Relaxed point defects in Cu6Zn3Sn3Se4S8 (Cm)

Each is one defect in a periodic cell, named by the atoms that it adds and removes. Nearby atoms may have rearranged, and its site needn't be the most stable one. Unless it was free, the lattice is the bulk crystal's, which may come from another functional.

Pd in place of one Cu atom (Cu23PdS32Se16Sn12Zn12, charge +1, atomic moments summing to 1.7 μB), loosely relaxed in HSE06:
96
Lattice="7.7995 -7.7428 -0.0052 7.7995 7.7428 -0.0052 3.8983 0 16.5707" pbc="T T T"
Pd 7.798 -6.082 0.003
Cu 7.802 5.989 0.011
Se 7.858 -3.904 1.288
Se 3.947 0.004 1.306
Se 11.783 -0.001 1.313
Se 7.858 3.888 1.293
S 11.662 -3.869 1.399
S 7.766 -0.02 1.394
S 11.66 3.866 1.397
S 15.556 -0.106 1.596
Sn 5.817 -3.894 2.822
Zn 9.809 -3.894 2.837
Zn 5.888 -0.002 2.817
Sn 9.74 -0.004 2.797
Sn 5.838 3.865 2.81
Zn 9.779 3.866 2.827
Sn 1.996 -0.029 2.901
Zn 13.622 -0.028 2.945
S 9.725 -1.981 4.209
S 5.857 -1.911 4.215
S 5.847 1.893 4.22
S 9.73 1.961 4.218
S 9.749 -5.772 4.256
S 13.624 -1.951 4.277
S 13.635 1.909 4.266
S 9.768 5.733 4.276
Cu 7.798 -5.807 5.477
Cu 3.935 -1.956 5.482
Cu 11.654 -1.959 5.466
Cu 7.793 -1.925 5.46
Cu 3.915 1.946 5.467
Cu 7.79 1.93 5.457
Cu 11.665 1.941 5.46
Cu 7.799 5.799 5.466
Se 7.718 -3.863 6.902
Se 11.773 -3.877 6.927
Se 3.827 -0.002 6.893
Se 7.876 0.001 6.912
Se 11.611 -0.007 6.887
Se 15.674 -0.005 6.907
Se 7.719 3.861 6.903
Se 11.78 3.858 6.926
Sn 9.735 -3.872 8.41
Sn 5.841 -0.002 8.406
Sn 13.633 0 8.392
Sn 9.74 3.87 8.407
Zn 13.666 -3.871 8.491
Zn 9.763 0.001 8.486
Zn 17.566 -0.002 8.475
Zn 13.667 3.869 8.495
S 9.755 -5.83 9.848
S 9.756 -1.912 9.848
S 13.659 -1.947 9.842
S 9.763 1.916 9.85
S 13.654 1.949 9.845
S 9.765 5.828 9.845
S 5.856 -1.952 9.853
S 5.863 1.952 9.852
Cu 11.706 -5.686 11.054
Cu 11.706 -2.032 11.059
Cu 7.804 -1.806 11.065
Cu 15.609 -1.808 11.052
Cu 7.812 1.821 11.067
Cu 15.6 1.816 11.06
Cu 11.707 2.062 11.07
Cu 11.706 5.678 11.071
Se 7.833 -3.864 12.388
Se 3.957 0.003 12.392
Se 11.757 0.012 12.412
Se 7.884 3.883 12.391
S 11.664 -3.858 12.451
S 7.766 0.009 12.482
S 15.547 0.004 12.473
S 11.659 3.871 12.496
Sn 13.639 -3.814 13.832
Zn 9.787 -3.811 13.855
Zn 5.896 -0.011 13.893
Sn 9.725 0.01 13.894
Zn 13.69 0.012 13.923
Sn 17.52 -0.007 13.851
Zn 9.799 3.886 13.933
Sn 13.625 3.885 13.896
S 9.715 -5.73 15.235
S 9.744 -1.961 15.314
S 5.85 -1.886 15.328
S 13.658 -1.898 15.319
S 13.663 1.916 15.329
S 5.883 1.954 15.253
S 9.741 1.972 15.332
S 9.759 5.803 15.326
Cu 11.698 -1.824 16.546
Cu 7.78 2.064 16.543
Cu 15.623 2.053 16.537
Cu 7.798 -2.062 16.563
Cu 15.604 -2.057 16.557
Cu 11.699 1.809 16.553

Pd in place of one Cu atom (Cu23PdS32Se16Sn12Zn12, atomic moments summing to 0.9 μB), relaxed in HSE06:
96
Lattice="7.7995 -7.7428 -0.0052 7.7995 7.7428 -0.0052 3.8983 0 16.5707" pbc="T T T"
Cu 3.906 -2.067 -0.003
Cu 11.7 -2.066 -0.009
Se 3.951 0.001 1.313
Se 11.778 0.001 1.308
Se 7.861 3.853 1.307
S 11.653 -3.88 1.406
Se 7.858 -3.783 1.361
S 7.765 0.017 1.41
S 11.676 3.865 1.41
S 15.582 -0.145 1.508
Sn 5.84 -3.849 2.837
Zn 5.886 0.001 2.831
Sn 9.741 0.001 2.805
Sn 5.836 3.866 2.806
Zn 9.79 3.867 2.829
Zn 9.787 -3.864 2.852
Sn 1.959 -0.03 2.873
Zn 13.681 -0.01 2.871
S 9.742 -5.775 4.243
S 9.749 -1.953 4.243
S 13.63 -1.928 4.248
S 5.84 1.903 4.232
S 13.642 1.912 4.237
S 9.742 1.965 4.23
S 5.831 -1.88 4.257
S 9.763 5.739 4.271
Cu 11.689 1.943 5.448
Cu 7.793 -5.811 5.461
Cu 3.904 -1.943 5.497
Cu 7.794 -1.921 5.451
Cu 11.689 -1.945 5.472
Cu 3.897 1.945 5.456
Cu 7.793 1.929 5.451
Cu 7.792 5.801 5.453
Se 7.725 -3.865 6.897
Se 11.769 -3.876 6.922
Se 3.822 0.011 6.908
Se 7.871 0.004 6.921
Se 11.623 0.004 6.895
Se 15.67 -0.005 6.908
Se 7.723 3.864 6.902
Se 11.774 3.86 6.926
Sn 9.736 -3.874 8.405
Sn 5.838 0.002 8.407
Sn 13.637 0.001 8.396
Sn 9.737 3.866 8.405
Zn 13.664 -3.874 8.488
Zn 9.765 0.001 8.488
Zn 17.56 -0.001 8.485
Zn 13.668 3.868 8.489
S 13.657 -1.952 9.841
S 9.76 -1.917 9.847
S 13.659 1.951 9.849
S 9.762 5.821 9.847
S 9.753 -5.827 9.853
S 5.856 -1.953 9.85
S 9.762 1.915 9.855
S 5.863 1.953 9.858
Cu 11.705 -5.69 11.064
Cu 11.708 -2.037 11.067
Cu 7.806 -1.814 11.061
Cu 15.605 -1.821 11.056
Cu 7.811 1.822 11.077
Cu 15.601 1.811 11.073
Cu 11.709 2.055 11.074
Cu 11.705 5.676 11.073
Se 7.837 -3.865 12.385
Se 3.956 -0.006 12.39
Se 11.759 0.007 12.416
Se 7.87 3.877 12.405
S 11.667 -3.862 12.456
S 7.771 -0.002 12.472
S 15.548 -0.012 12.469
S 11.66 3.866 12.493
Sn 13.624 -3.855 13.87
Zn 9.792 -3.819 13.86
Zn 5.896 -0.029 13.888
Sn 9.72 0.009 13.897
Zn 13.7 -0.003 13.925
Sn 17.52 -0.015 13.863
Zn 9.798 3.877 13.932
Sn 13.627 3.866 13.897
S 9.735 -5.737 15.213
S 9.75 -1.959 15.311
S 5.864 -1.909 15.316
S 13.652 -1.91 15.32
S 5.834 1.889 15.258
S 13.672 1.905 15.328
S 9.732 1.967 15.332
S 9.752 5.786 15.324
Pd 11.655 -5.992 16.546
Cu 11.693 -1.777 16.547
Cu 11.699 1.809 16.543
Cu 7.753 2.056 16.541
Cu 15.643 2.061 16.539
Cu 11.711 5.91 16.536

Pd in place of one Cu atom (Cu23PdS32Se16Sn12Zn12, charge -1), relaxed in HSE06:
96
Lattice="7.7995 -7.7428 -0.0052 7.7995 7.7428 -0.0052 3.8983 0 16.5707" pbc="T T T"
Cu 3.908 -2.066 0.002
Cu 11.693 -2.056 0.009
Cu 7.803 -1.849 0.004
Pd 8.27 -6.396 0.449
Se 7.861 -3.913 1.312
Se 4.049 -0.001 1.281
Se 11.71 0.011 1.332
Se 7.858 3.783 1.313
S 11.666 -3.871 1.415
S 7.729 -0.035 1.42
S 11.667 3.868 1.408
S 15.268 -0.467 1.564
Sn 1.821 0.247 2.5
Sn 5.849 -3.841 2.803
Zn 9.768 -3.818 2.85
Sn 9.69 0.053 2.816
Sn 5.835 3.878 2.82
Zn 9.784 3.995 2.84
Zn 5.871 -0.002 2.869
Zn 13.527 -0.001 2.973
S 9.748 5.97 4.071
S 9.744 -5.73 4.205
S 9.715 -1.914 4.246
S 5.844 1.912 4.249
S 9.727 2.033 4.223
S 13.583 -1.957 4.313
S 5.826 -1.899 4.265
S 13.622 1.95 4.26
Cu 7.855 5.866 5.335
Cu 7.81 -5.791 5.43
Cu 3.809 -1.877 5.371
Cu 3.878 1.945 5.436
Cu 7.772 -1.9 5.475
Cu 11.629 -1.939 5.504
Cu 7.795 1.987 5.469
Cu 11.66 2.002 5.465
Se 7.727 -3.858 6.905
Se 11.756 -3.881 6.933
Se 3.818 0.014 6.9
Se 7.871 0.04 6.925
Se 11.622 0.038 6.899
Se 15.676 0.012 6.894
Se 7.734 3.95 6.882
Se 11.752 3.946 6.9
Sn 9.73 -3.876 8.423
Sn 5.831 0.015 8.404
Sn 13.651 0.016 8.389
Sn 9.733 3.89 8.402
Zn 13.673 -3.855 8.476
Zn 9.765 0.006 8.497
Zn 17.559 0.009 8.479
Zn 13.651 3.889 8.47
S 13.666 -1.936 9.846
S 13.666 1.97 9.84
S 9.761 -5.829 9.87
S 5.874 -1.942 9.855
S 9.771 -1.914 9.862
S 9.764 1.932 9.853
S 5.864 1.969 9.852
S 9.769 5.839 9.861
Cu 11.717 -5.686 11.092
Cu 11.72 -2.063 11.091
Cu 7.818 -1.828 11.089
Cu 15.614 -1.799 11.08
Cu 7.809 1.81 11.082
Cu 15.602 1.826 11.086
Cu 11.716 2.051 11.074
Cu 11.72 5.709 11.082
Se 7.894 -3.876 12.439
Se 3.973 0.004 12.441
Se 11.777 -0.002 12.41
Se 7.845 3.873 12.389
S 11.675 -3.874 12.509
S 7.771 -0.007 12.493
S 15.583 0.011 12.499
S 11.693 3.875 12.472
Sn 13.642 -3.886 13.925
Sn 9.74 -0.02 13.896
Zn 13.716 -0.004 13.929
Sn 17.543 0.021 13.932
Zn 9.799 3.858 13.87
Sn 13.646 3.859 13.901
Zn 9.827 -3.93 13.989
Zn 5.909 0.013 13.959
S 9.763 -1.978 15.321
S 5.859 -1.923 15.326
S 13.652 -1.903 15.325
S 5.977 1.903 15.349
S 13.7 1.901 15.33
S 9.832 1.966 15.279
S 9.699 5.74 15.272
S 9.873 -5.811 15.393
Cu 11.666 5.774 16.44
Cu 15.684 2.062 16.547
Cu 11.749 1.745 16.557
Cu 7.935 2.06 16.564
